Relaxed crystal structures

CuMo2N3 (P-6m2), relaxed in r2SCAN:
{"group": "P-6m2", "cell": {"a": 2.874, "c": 8.941}, "sites": [["Cu", "1a", 0, 0, 0], ["Mo", "2h", "1/3", "2/3", 0.3429], ["N", "2g", 0, 0, 0.2069], ["N", "1b", 0, 0, 0.5]]}

CuVMo2N4 (P-6m2), relaxed in r2SCAN:
{"group": "P-6m2", "cell": {"a": 2.835, "c": 11.581}, "sites": [["Cu", "1a", 0, 0, 0], ["V", "1d", "1/3", "2/3", 0.5], ["Mo", "2h", "1/3", "2/3", 0.2659], ["N", "2g", 0, 0, 0.1597], ["N", "2g", 0, 0, 0.388]]}

CuReN2 (P-6m2), relaxed in r2SCAN:
{"group": "P-6m2", "cell": {"a": 2.821, "c": 6.198}, "sites": [["Cu", "1a", 0, 0, 0], ["Re", "1d", "1/3", "2/3", 0.5], ["N", "2g", 0, 0, 0.301]]}

PtReN2 (P-6m2), relaxed in r2SCAN:
{"group": "P-6m2", "cell": {"a": 2.814, "c": 6.488}, "sites": [["Pt", "1a", 0, 0, 0], ["Re", "1d", "1/3", "2/3", 0.5], ["N", "2g", 0, 0, 0.3097]]}

Cu2PtRe3N6 (P-62m), relaxed in r2SCAN:
{"group": "P-62m", "cell": {"a": 4.868, "c": 6.342}, "sites": [["Pt", "1a", 0, 0, 0], ["Cu", "2c", "1/3", "2/3", 0], ["Re", "3g", 0.3369, 0, 0.5], ["N", "2e", 0, 0, 0.3099], ["N", "4h", "1/3", "2/3", 0.3026]]}

PdReN2 (P-6m2), relaxed in r2SCAN:
{"group": "P-6m2", "cell": {"a": 2.816, "c": 6.484}, "sites": [["Pd", "1a", 0, 0, 0], ["Re", "1d", "1/3", "2/3", 0.5], ["N", "2g", 0, 0, 0.3102]]}

PdAuRe2N4 (P-6m2), relaxed in r2SCAN:
{"group": "P-6m2", "cell": {"a": 2.838, "c": 13.103}, "sites": [["Pd", "1a", 0, 0, 0], ["Au", "1b", 0, 0, 0.5], ["Re", "2h", "1/3", "2/3", 0.2472], ["N", "2g", 0, 0, 0.1536], ["N", "2g", 0, 0, 0.3406]]}

PdAuRe2N4 (Pmmm), relaxed in r2SCAN:
{"group": "Pmmm", "cell": {"a": 2.779, "b": 3.326, "c": 12.384}, "sites": [["Pd", "1e", 0, 0.5, 0], ["Au", "1d", 0.5, 0, 0.5], ["Re", "2q", 0, 0, 0.2284], ["N", "2r", 0, 0.5, 0.1609], ["N", "2s", 0.5, 0, 0.3379]]}

PdAuRe2N4 (Pmm2), relaxed in r2SCAN:
{"group": "Pmm2", "cell": {"a": 2.844, "b": 6.544, "c": 4.903}, "sites": [["Pd", "1a", 0, 0, 0], ["Au", "1c", 0.5, 0, 0.5003], ["Re", "1b", 0, 0.5, 0.3321], ["Re", "1d", 0.5, 0.5, 0.8344], ["N", "2g", 0, 0.3118, 0.0002], ["N", "2h", 0.5, 0.3139, 0.4993]]}
